Relaxed structures: amorphous Sn48Ga32In20 oxide

A learned potential made each cell by melting and quenching, and DFT then relaxed it at 0 K.

A cell of the glass, with its volume free (Ga11In7O61Sn17), relaxed in r2SCAN+rVV10:
96
Lattice="10.7242 0 0 0 10.7242 0 0 0 10.7242" pbc="T T T"
O 1.487 0.639 0.072
O 6.318 5.541 0.264
O 4.089 10.218 0.422
O 1.828 3.405 0.625
O 9.196 0.177 0.691
O 4.791 2.392 0.67
O 3.902 4.894 0.668
O 9.258 5.871 0.794
O 6.595 0.021 1.305
O 2.229 8.655 1.276
Sn 8.156 9.324 1.274
O 7.748 3.129 1.442
Sn 0.858 1.85 1.528
Sn 2.13 5.311 1.464
O 9.972 8.398 1.512
In 4.514 8.564 1.624
In 5.817 3.995 1.678
O 6.72 8.033 1.754
In 8.985 4.55 2.523
O 1.172 6.729 2.526
O 10.194 2.72 2.578
Sn 0.808 8.799 2.716
O 2.42 1.733 2.825
O 0.358 0.14 3.028
O 7.028 5.18 3.057
Ga 6.44 6.885 3.171
O 4.561 7.04 3.154
Ga 6.346 10.698 3.194
O 8.189 10.006 3.28
O 2.165 4.665 3.369
O 4.897 9.719 3.453
In 9.067 1.289 3.639
O 4.991 3.575 3.671
O 2.312 9.342 3.918
O 6.88 1.384 4.162
Sn 3.073 3.133 4.19
O 10.189 5.157 4.19
Ga 0.983 6.225 4.331
O 10.6 7.96 4.31
O 8.402 3.291 4.398
Sn 1.963 0.487 4.479
O 7.227 7.663 4.654
In 3.93 8.374 4.726
O 3.781 1.406 4.997
Sn 6.398 3.136 5.049
In 8.973 8.928 5.108
O 1.313 2.295 5.284
O 9.572 0.243 5.436
O 2.52 6.823 5.372
Sn 9.355 4.329 5.855
O 5.61 5.423 5.9
O 3.016 4.012 6.079
O 2.505 10.38 6.332
Sn 3.755 5.767 6.545
O 8.767 6.171 6.481
Sn 6.862 6.95 6.497
O 4.941 8.017 6.57
O 7.523 3.803 6.661
O 0.483 5.172 6.66
O 5.51 2.34 6.767
Ga 1.248 3.414 6.896
O 7.882 8.688 6.94
Ga 9.866 0.993 7.045
O 10.108 2.833 7.032
O 0.185 8.37 6.957
In 3.58 1.421 7.104
Ga 10.356 6.719 7.361
Ga 1.42 9.514 7.606
O 0.638 0.459 8.034
O 2.268 2.821 8.301
Sn 6.477 3.269 8.289
O 8.842 0.204 8.446
O 3.66 6.466 8.379
O 6.485 6.752 8.511
Sn 4.649 8.343 8.598
Ga 7.763 9.426 8.599
O 2.908 9.326 8.744
O 4.794 4.145 8.979
O 5.975 9.863 8.958
O 4.178 1.356 9.089
O 9.727 6.547 9.06
O 8.003 4.181 9.313
O 7 1.811 9.599
Sn 10.388 0.284 9.842
O 0.518 9.079 9.794
Sn 3.359 3.001 10.036
Ga 4.761 5.824 9.967
Sn 7.904 6.147 9.978
O 8.184 8.383 10.122
O 10.196 2.271 10.357
O 4.569 7.619 10.448
Sn 5.51 0.68 10.462
Ga 8.436 2.721 10.533
O 1.482 6.137 10.522
Ga 2.38 9.729 10.529
Sn 10.651 7.289 10.699

A cell of the glass, with its volume free (Ga11In7O61Sn17), relaxed in r2SCAN+rVV10:
96
Lattice="10.5992 0 0 0 10.5992 0 0 0 10.5992" pbc="T T T"
O 9.062 9.665 0.169
Ga 5.237 10.172 0.199
O 1.747 5.279 0.446
O 0.798 2.398 0.624
O 6.39 8.691 0.608
Sn 6.397 5.04 0.71
O 9.775 6.923 0.725
Sn 10.244 0.478 1.058
O 3.288 3.542 1.265
O 3.906 9.078 1.415
O 5.995 0.752 1.548
Sn 4.501 2.08 1.668
O 9.707 4.037 1.659
O 7.505 6.426 1.703
O 4.908 6.073 1.753
In 1.505 4.085 2.133
O 5.815 3.607 2.357
Sn 9.303 5.929 2.437
O 8.814 1.301 2.472
In 5.937 7.906 2.489
O 0.566 10.204 2.545
Sn 2.42 9.559 2.786
O 3.472 0.819 2.901
Ga 7.164 0.484 2.958
O 7.799 9.374 2.962
O 2.035 7.672 3.093
O 0.419 5.429 3.379
O 0.747 2.673 3.536
Sn 9.36 2.868 3.529
Sn 4.93 5.026 3.626
O 2.937 4.868 3.744
O 8.342 4.529 3.882
O 5.065 9.179 3.926
O 9.064 7.129 4
O 6.008 6.617 4.217
O 6.144 1.256 4.335
Ga 8.908 8.911 4.33
Sn 1.801 6.39 4.567
Sn 4.389 0.298 4.755
O 2.529 9.932 4.832
Ga 1.741 2.55 5.053
O 8.616 1.99 5.224
O 3.431 1.955 5.337
O 5.223 4.059 5.388
In 9.109 5.613 5.506
O 10.35 9.021 5.571
In 5.766 8.139 5.681
O 3.306 6.969 5.766
O 7.71 9.089 5.782
O 0.633 1.285 5.864
In 6.715 2.659 5.885
O 0.433 6.255 6.062
O 1.974 3.971 6.231
Sn 1.361 10.101 6.423
O 9.861 3.891 6.514
O 4.85 9.924 6.499
In 3.824 3.343 6.919
Sn 9.746 1.934 7.028
O 8.214 6.698 6.99
Sn 9.062 8.567 7.214
O 5.267 1.94 7.447
Ga 0.692 4.786 7.356
O 5.374 6.943 7.367
O 6.948 4.126 7.52
Sn 3.355 7.137 7.734
O 1.987 8.692 7.725
O 10.312 10.263 7.826
O 2.68 0.721 7.875
O 8.032 1.464 7.874
Ga 6.822 5.907 7.951
Ga 4.549 0.177 8.11
O 1.835 5.918 8.326
O 0.299 2.469 8.609
O 7.735 9.006 8.673
O 10.109 7.822 8.848
O 2.913 3.446 8.894
In 6.494 2.704 9.056
O 10.136 4.925 9.108
Ga 0.789 9.231 9.17
Ga 8.063 0.153 9.346
O 4.288 9.284 9.32
O 6.198 0.572 9.466
Sn 2.053 1.726 9.58
O 7.114 6.298 9.732
O 3.931 6.507 9.662
Sn 0.592 6.422 9.938
O 5.184 4.086 10.05
O 1.123 0.05 10.274
Sn 9.735 3.331 10.273
Ga 3.383 4.69 10.255
O 9.023 1.454 10.352
O 1.649 8.07 10.416
O 7.721 3.696 10.472
Sn 8.111 7.906 10.465
Ga 3.485 8.061 10.55
O 3.837 1.154 10.564

A cell of the glass, with its volume free (Ga12In8O64Sn17), relaxed in r2SCAN+rVV10:
101
Lattice="10.7434 0 0 0 10.7434 0 0 0 10.7434" pbc="T T T"
O 9.722 5.784 0.071
Sn 8.883 9.605 0.241
Ga 5.73 9.922 0.239
In 4.07 4.108 0.443
O 1.915 4.853 0.482
O 1.367 8.057 0.68
O 5.465 0.926 0.843
Sn 1.082 1.088 0.84
Ga 7.095 1.98 0.817
Sn 7.602 5.056 0.866
O 4.283 8.892 0.916
O 2.906 2.382 1.018
Ga 0.019 6.903 1.218
O 6.065 3.725 1.373
O 7.143 9.457 1.438
O 10.118 0.049 1.481
Sn 4.801 7.038 1.534
O 9.381 8.112 1.582
O 6.78 6.782 1.775
Ga 1.25 4.154 2.012
Ga 2.435 8.9 2.016
O 2.365 0.009 2.095
Sn 4.014 1.186 2.175
O 3.871 5.404 2.202
O 0.521 2.428 2.298
O 7.842 1.826 2.534
O 8.287 4.627 2.642
O 0.232 5.672 2.587
Ga 9.267 0.745 2.973
Sn 7.893 8.268 2.995
O 3.887 7.975 3.225
O 4.468 2.704 3.382
O 1.411 8.638 3.642
O 2.01 4.006 3.675
O 4.785 0.175 3.752
In 6.931 3.285 3.831
O 8.359 10.067 3.923
Sn 9.54 5.277 4.009
Sn 3.907 4.559 4.059
O 5.774 5.077 4.322
O 9.122 7.245 4.284
O 10.576 0.745 4.394
Sn 0.997 2.459 4.433
O 9.954 3.333 4.373
O 6.495 7.886 4.435
Sn 5.077 9.208 4.615
Ga 2.497 7.59 4.732
O 2.458 1.138 4.777
Ga 4.202 1.744 5.183
O 3.017 5.928 5.215
O 5.996 2.091 5.287
In 1.426 10.115 5.252
O 8.059 4.527 5.366
Ga 9.057 10.715 5.611
O 8.336 1.65 5.689
O 3.398 9.034 5.654
O 3.556 3.451 5.806
O 10.433 5.597 5.812
O 10.316 9.478 5.996
In 6.554 5.921 6.063
Sn 10.055 7.567 6.242
O 1.344 7.435 6.261
Sn 9.432 3.272 6.438
O 0.865 3.355 6.356
O 5.813 9.941 6.414
Ga 6.605 1.064 6.667
Sn 1.596 5.359 6.689
O 8.15 7.158 7.057
O 4.44 1.315 7.18
O 5.875 4.349 7.295
O 8.089 10.309 7.353
O 1.819 10.395 7.37
O 5.552 7.278 7.525
O 10.019 1.683 7.674
In 3.911 10.001 7.721
Sn 4.092 3.373 7.755
O 3.239 5.329 7.943
O 8.784 4.401 8.019
Sn 6.947 8.723 7.974
O 7.267 1.901 8.186
O 10.345 7.811 8.303
O 0.418 5.452 8.35
In 1.166 1.28 8.46
O 2.385 2.921 8.701
Ga 4.136 6.787 8.72
O 3.092 8.295 8.689
Ga 8.77 0.785 8.753
Sn 7.002 3.77 8.86
Sn 9.11 6.339 8.939
O 5.601 9.732 9.141
In 1.166 8.96 9.198
O 5.087 3.307 9.531
O 10.091 10.245 9.495
O 8.021 8.222 9.644
In 0.844 4.057 9.689
O 7.249 5.67 9.694
O 1.938 0.033 10.072
O 0.154 2.221 10.214
O 7.829 0.529 10.412
O 4.535 6.169 10.449
O 8.046 3.274 10.566

A cell of the glass, with its volume free (Ga13In7O66Sn18), relaxed in r2SCAN+rVV10:
104
Lattice="10.8272 0 0 0 10.8272 0 0 0 10.8272" pbc="T T T"
Sn 9.096 2.587 0.188
O 6.735 8.759 0.329
O 2.841 0.103 0.488
O 7.632 3.899 0.48
In 8.799 5.68 0.454
O 1.731 2.837 0.585
Sn 5.628 4.343 0.97
O 8.794 10.397 0.989
O 3.965 7.932 1.112
In 6.682 0.031 1.154
Sn 3.467 1.977 1.199
In 1.856 5.053 1.208
O 6.734 6.055 1.237
O 9.392 7.51 1.351
Sn 2.27 9.163 1.433
O 10.444 4.91 1.521
Sn 5.763 7.622 1.843
O 10.093 2.104 1.884
O 3.784 4.03 1.856
O 5.132 1.144 2.113
O 0.401 9.65 2.063
O 1.595 7.251 2.419
Sn 9.673 0.199 2.666
Ga 10.574 7.892 2.738
O 7.718 1.033 2.762
Ga 10.629 3.671 2.84
O 6.298 3.86 2.956
O 6.357 9.09 3
O 2.764 1.615 3.119
O 1.525 4.276 3.177
O 3.106 9.431 3.256
O 4.7 6.546 3.406
Sn 6.172 1.95 3.7
O 9.364 9.149 3.716
O 7.521 6.468 3.857
Ga 2.784 3.275 4.018
Ga 3.551 0.186 4.071
In 2.881 7.364 4.129
O 10.243 6.68 4.173
O 9.739 3.732 4.426
Sn 7.587 8.464 4.429
O 10.372 0.713 4.452
Sn 5.717 5.178 4.509
O 5.255 0.399 4.722
Ga 8.875 5.39 4.728
O 4.473 3.378 4.831
O 0.759 9.062 5.4
O 7.028 1.923 5.484
O 7.327 4.55 5.505
O 7.853 10.181 5.463
O 1.807 2.946 5.624
Ga 9.796 10.079 5.626
O 1.883 6.219 5.739
O 2.74 0.524 5.758
In 10.649 2.288 5.828
O 3.545 8.539 5.758
Sn 0.129 7.217 6.006
O 6.886 7.638 6.106
Ga 6.401 0.219 6.318
O 4.954 5.9 6.259
Ga 2.203 9.722 6.343
O 9.567 5.816 6.534
O 9.432 8.402 6.695
Sn 3.211 2.271 6.929
Sn 7.393 3.175 6.941
O 10.232 0.425 7.031
Sn 4.973 7.842 6.959
O 9.303 2.966 7.275
O 5.627 9.697 7.374
O 3.485 4.1 7.722
Sn 8.1 7.178 7.724
O 7.346 1.113 7.814
O 4.626 1.208 7.838
O 0.653 4.135 7.756
Sn 2.104 5.553 7.751
O 0.726 7.087 7.996
Ga 9.655 4.628 8.084
O 1.991 9.745 8.129
O 7.807 5.156 8.155
O 3.588 6.79 8.264
O 6.066 3.348 8.356
In 5.249 5.215 8.438
O 2.144 1.745 8.591
O 6.221 7.311 8.565
Sn 9.119 0.38 8.693
O 7.943 9.507 8.957
Ga 0.906 8.594 9.063
In 3.423 10.825 9.249
Ga 6.003 1.728 9.284
Ga 6.071 9.293 9.296
O 4.264 8.887 9.407
Sn 1.06 3.132 9.554
O 8.978 7.037 9.595
O 10.365 9.654 9.641
O 10.374 1.642 9.742
O 9.933 4.164 9.916
O 1.852 5.073 9.903
O 5.524 0.133 10.133
Ga 3.665 7.301 10.145
O 7.758 1.352 10.252
O 4.677 5.646 10.425
O 1.869 8.043 10.548
O 4.961 2.697 10.705
Sn 8.864 8.752 10.694

A cell of the glass, with its volume free (Ga12In8O66Sn18), relaxed in r2SCAN+rVV10:
104
Lattice="10.9222 0 0 0 10.9222 0 0 0 10.9222" pbc="T T T"
In 1.609 0.545 0.004
Sn 8.695 0.245 0.112
O 5.354 1.436 0.261
Ga 9.413 7.616 0.333
In 3.765 3.336 0.61
Sn 1.301 5.889 0.612
Sn 6.923 2.94 0.818
O 10.381 1.201 0.85
O 2.72 7.657 0.967
O 9.289 9.435 0.967
O 0.685 3.883 1.238
O 8.52 4.016 1.367
O 0.081 7.328 1.434
Ga 4.544 7.595 1.443
Sn 5.864 10.807 1.549
O 7.548 1.144 1.656
O 5.439 3.633 1.948
O 8.394 7.014 1.919
Sn 1.128 8.963 1.893
O 1.585 0.029 2.008
O 4.749 9.282 2.137
O 2.048 5.628 2.474
O 2.993 3.01 2.586
Ga 8.775 5.353 2.623
Ga 10.813 0.745 2.677
O 4.628 6.581 2.908
O 4.644 0.736 3.002
In 8.609 8.795 2.956
Sn 1.201 3.89 3.198
O 7.039 10.115 3.159
O 10.561 9.639 3.263
O 2.425 8.764 3.416
Sn 4.703 2.729 3.637
O 10.268 4.946 3.614
Ga 3.777 10.042 3.598
O 0.707 2.039 3.799
O 9.4 1.051 3.971
O 7.498 5.274 3.986
Ga 7.604 0.704 4.081
O 6.748 2.37 4.097
Ga 5.794 5.939 4.106
In 2.457 6.726 4.142
O 4.75 4.521 4.719
O 0.382 7.307 4.876
O 1.608 4.816 5.016
O 8.686 8.461 5.028
Ga 10.87 1.143 5.348
O 1.156 10.566 5.253
In 7.683 3.705 5.371
O 4.194 10.034 5.41
O 4.236 2.061 5.483
O 6.019 7.231 5.457
Sn 10.601 9.113 5.45
Sn 10.68 5.545 5.607
O 6.944 0.269 5.837
O 3.018 7.641 5.855
O 9.605 3.873 6
O 9.703 10.771 6.293
Ga 7.636 7.654 6.412
Sn 5.071 0.557 6.504
In 4.392 3.775 6.724
In 2.435 9.679 6.694
O 0.416 2.113 6.792
O 9.042 6.473 6.794
O 6.48 4.27 6.952
Sn 4.578 7.294 6.961
O 0.571 8.856 7.315
Sn 8.134 0.009 7.505
O 8.298 2.057 7.514
O 0.334 5.421 7.646
O 3.345 0.543 7.66
Ga 9.991 3.09 7.698
O 3.851 5.597 7.656
O 2.636 3.378 7.8
O 7.942 8.952 7.78
O 6.249 7.175 7.977
O 5.379 2.161 8.089
Ga 1.621 1.875 8.214
O 3.709 8.709 8.157
O 5.966 10.6 8.309
Sn 7.055 3.313 8.639
Sn 2.125 5.134 8.583
Sn 9.589 6.237 8.746
O 8.835 4.32 8.775
O 1.104 0.226 8.914
Ga 10.909 9.598 8.951
O 0.25 2.944 9.187
O 9.328 10.729 9.187
Sn 4.511 0.781 9.418
O 1.808 6.887 9.539
O 10.175 7.998 9.518
Sn 6.699 8.414 9.475
Sn 3 8.46 10.019
O 2.926 1.97 10.128
O 7.99 6.986 10.083
O 8.154 2.155 10.244
O 6.011 3.925 10.224
O 2.739 4.805 10.53
O 10.425 5.555 10.516
O 5.012 7.781 10.554
O 3.657 10.301 10.564
O 1.15 9.362 10.696
O 6.893 9.999 10.822
In 10.039 3.417 10.875
